Relaxed structures: In0.8125Ga0.1875As/Al0.8125Ga0.1875As0.5625Sb0.4375 on InP(001)

Each layer is strained to the substrate's lattice, and an alloy is one quasirandom cell.

Bulk Al0.8125Ga0.1875As0.5625Sb0.4375, strained in its (001) plane (13 Al, 9 As, 3 Ga and 7 Sb atoms), relaxed in r2SCAN+rVV10:
32
Lattice="8.3226 0 0 0 8.3226 0 0 0 11.7278" pbc="T T T"
Al 8.214 4.183 0.658
Ga 4.269 4.273 0.74
Al 4.165 8.213 0.84
Al 8.309 8.291 0.76
Sb 2.071 4.204 2.176
As 6.264 4.218 2.168
As 2.062 8.25 2.16
As 6.253 8.275 2.168
Al 6.241 2.085 3.441
Al 2.086 1.948 3.546
Ga 6.253 6.252 3.634
Al 2.076 6.349 3.737
Sb 8.288 2.049 5.079
Sb 4.201 2.051 5.086
As 4.197 6.282 5.081
As 8.293 6.293 5.06
Ga 4.166 4.259 6.514
Al 8.317 4.294 6.47
Al 4.288 8.22 6.624
Al 8.208 8.205 6.6
Sb 2.063 4.22 8.083
Sb 6.257 4.203 8.087
Sb 2.072 8.276 8.087
As 6.263 8.261 8.102
Al 6.338 1.964 9.511
Al 1.965 2.084 9.623
Al 6.244 6.342 9.641
Al 2.082 6.25 9.752
Sb 4.19 2.059 11.05
As 8.274 2.045 11.064
As 4.198 6.283 11.052
As 8.287 6.271 11.051

A superlattice of the two layers (19 Al, 38 As, 10 Ga, 19 In and 10 Sb atoms), relaxed in r2SCAN:
96
Lattice="8.3226 0 0 0 8.3226 0 0 0 35.9867" pbc="T T T"
Ga 4.186 4.285 0.704
In 8.301 4.264 0.727
In 4.21 8.21 0.752
In 8.26 8.224 0.817
As 2.187 4.215 2.141
As 6.14 4.296 2.243
As 2.101 8.297 2.279
As 6.203 8.19 2.432
In 2.131 2.133 3.747
In 6.2 2.133 3.771
In 2.113 6.209 3.829
Ga 6.191 6.186 3.844
As 8.222 6.217 5.242
As 0.011 2.091 5.276
As 4.159 2.184 5.406
As 4.245 6.142 5.367
In 8.304 8.308 6.842
Ga 4.177 4.169 6.852
In 8.311 4.163 6.851
In 4.176 8.316 6.854
As 2.182 4.169 8.3
As 6.142 4.155 8.325
As 6.232 0.005 8.448
As 2.087 8.321 8.42
In 2.125 6.202 9.949
In 2.128 2.126 9.961
In 6.202 2.124 9.97
In 6.199 6.2 9.959
As 8.319 2.106 11.489
As 0.004 6.217 11.465
As 4.173 2.187 11.627
As 4.158 6.14 11.603
In 8.31 8.31 13.027
Ga 4.177 4.178 13.095
In 8.303 4.174 13.08
In 4.165 8.313 13.073
As 2.172 4.152 14.525
As 2.064 0.018 14.604
As 6.149 4.246 14.606
As 6.25 8.232 14.642
In 6.224 2.075 16.115
In 2.093 6.222 16.115
Ga 6.225 6.243 16.081
In 2.1 2.109 16.164
As 8.208 6.236 17.568
As 4.272 6.261 17.593
As 4.186 2.071 17.749
As 8.3 2.078 17.721
Ga 4.261 4.216 18.999
Al 8.215 4.205 18.976
Al 4.191 8.279 19.041
Al 8.293 8.272 19.014
As 2.08 8.239 20.381
As 6.245 8.284 20.427
Sb 2.082 4.215 20.461
As 6.247 4.206 20.451
Al 6.245 2.078 21.723
Al 2.085 1.932 21.792
Ga 6.233 6.255 21.895
Al 2.097 6.366 22.001
Sb 8.3 2.047 23.347
As 8.295 6.3 23.311
Sb 4.192 2.047 23.354
As 4.197 6.289 23.369
Al 0 4.302 24.731
Ga 4.163 4.257 24.793
Al 4.287 8.226 24.906
Al 8.212 8.202 24.868
Sb 2.056 4.221 26.365
Sb 6.266 4.201 26.359
Sb 2.07 8.274 26.366
As 6.269 8.258 26.375
Al 6.342 1.957 27.787
Al 1.958 2.08 27.903
Al 6.248 6.342 27.92
Al 2.078 6.253 28.036
As 8.27 2.033 29.349
Sb 4.19 2.052 29.322
As 4.199 6.287 29.333
As 8.286 6.28 29.346
Al 8.208 4.176 30.659
Ga 4.273 4.269 30.738
Al 8.311 8.293 30.804
Al 4.163 8.214 30.858
Sb 2.067 4.187 32.16
As 6.264 4.212 32.176
As 2.078 8.252 32.213
As 6.238 8.272 32.207
Al 6.223 2.09 33.471
Al 2.107 1.97 33.589
Ga 6.252 6.234 33.671
Al 2.076 6.304 33.749
Sb 8.282 2.051 35.073
Sb 4.209 2.152 35.15
As 4.181 6.174 35.093
As 8.307 6.276 35.061
